Relaxed structures from a DFT study of the reaction O-H* + HfI4 → O-HfI3* + HI (first ligand exchange) on α-cristobalite SiO2(101) with 4.9 single silanols per nm²

They can include metastable forms and reference structures, such as a clean host or a free molecule. Learned potentials proposed many of the starting structures, and made any amorphous part.

A slab (H15HfI3O64Si32), relaxed in r2SCAN+rVV10 with the first 40 atoms held:
115
Lattice="12.8567 0 0 -2.0524 12.6918 0 0 0 25" pbc="T T F"
H 7.08 2.814 6
H 3.353 5.987 6
H -0.375 9.16 6
H 8.755 12.333 6
H 1.73 0.184 6.474
H 10.859 3.357 6.474
H 7.132 6.53 6.474
H 3.405 9.703 6.474
O 5.86 1.102 7.332
O 2.133 4.275 7.332
O 11.262 7.448 7.332
O 7.535 10.621 7.332
Si 6.589 2.542 7.355
Si 2.862 5.715 7.355
Si -0.866 8.888 7.355
Si 8.264 12.061 7.355
Si 2.254 0.294 7.843
O 9.266 0.518 7.774
Si 11.383 3.467 7.843
O 5.539 3.691 7.774
Si 7.656 6.64 7.843
O 1.812 6.864 7.774
Si 3.929 9.813 7.843
O 10.942 10.037 7.774
O 0 2.816 7.898
O 9.129 5.989 7.898
O 5.402 9.162 7.898
O 1.675 12.335 7.898
Si 5.232 0.017 8.345
O 2.383 1.84 8.29
Si 1.505 3.19 8.345
O 11.512 5.013 8.29
Si 10.634 6.363 8.345
O 7.785 8.186 8.29
Si 6.907 9.536 8.345
O 4.058 11.358 8.29
O 7.806 2.577 8.414
O 4.078 5.75 8.414
O 0.351 8.923 8.414
O 9.48 12.096 8.414
Si 9.11 1.723 8.845
Si 10.776 11.237 8.85
O 10.409 2.68 8.863
Si 5.378 4.891 8.854
O 6.679 5.848 8.863
Si 1.648 8.064 8.854
O 2.953 9.019 8.866
O -0.774 12.188 8.866
O 5.252 0.632 9.839
O 1.539 3.834 9.822
O 10.671 7.013 9.818
O 6.905 10.162 9.836
O 8.952 1.147 10.344
O 5.198 4.303 10.349
O 10.539 10.66 10.338
O 1.437 7.497 10.352
O 0.149 2.121 11.235
O 9.202 5.348 11.207
Si 4.609 0.387 11.296
Si 0.89 3.561 11.268
Si 9.999 6.756 11.255
O 5.493 8.511 11.311
Si 6.281 9.922 11.305
O 1.778 11.659 11.291
O 3.591 1.59 11.643
O -0.16 4.738 11.613
O 8.986 7.96 11.6
O 5.276 11.134 11.677
Si 9.461 1.386 11.862
Si 5.691 4.509 11.88
Si 1.933 7.659 11.885
Si 11.071 10.829 11.856
O -0.32 10.17 11.988
O 10.919 0.753 12.122
O 7.167 3.899 12.113
O 3.407 7.038 12.064
O 9.58 2.952 12.229
O 5.798 6.073 12.253
O 2.039 9.214 12.323
O -1.63 12.385 12.259
O 5.781 0.415 12.415
Si 12.474 1.088 12.374
O 2.055 3.602 12.389
Si 8.708 4.305 12.351
O 11.16 6.749 12.382
Si 4.936 7.433 12.394
O 7.465 9.95 12.405
Si 1.196 10.589 12.357
Si -0.388 5.874 12.747
O 8.392 0.636 12.806
Si 3.369 2.738 12.767
O 4.655 3.715 12.837
O 0.895 6.854 12.833
Si 8.771 9.067 12.765
O 10.051 10.057 12.844
Si 5.09 12.313 12.762
O -0.151 1.764 13.838
O 8.924 4.996 13.813
O 1.328 11.337 13.795
O 5.02 8.036 13.892
H 0.757 1.733 14.172
O 2.997 2.069 14.203
H 9.824 4.945 14.164
O -0.756 5.169 14.17
O 8.457 8.34 14.182
H 8.723 7.419 14.282
H 5.887 8.199 14.281
O 4.954 11.7 14.265
H -0.353 4.316 14.362
H 3.51 1.314 14.511
H 1.257 10.83 14.606
Hf 5.083 11.842 16.139
I 8.828 1.161 16.624
I 2.619 12.466 17.05
I 6.01 9.544 17.156
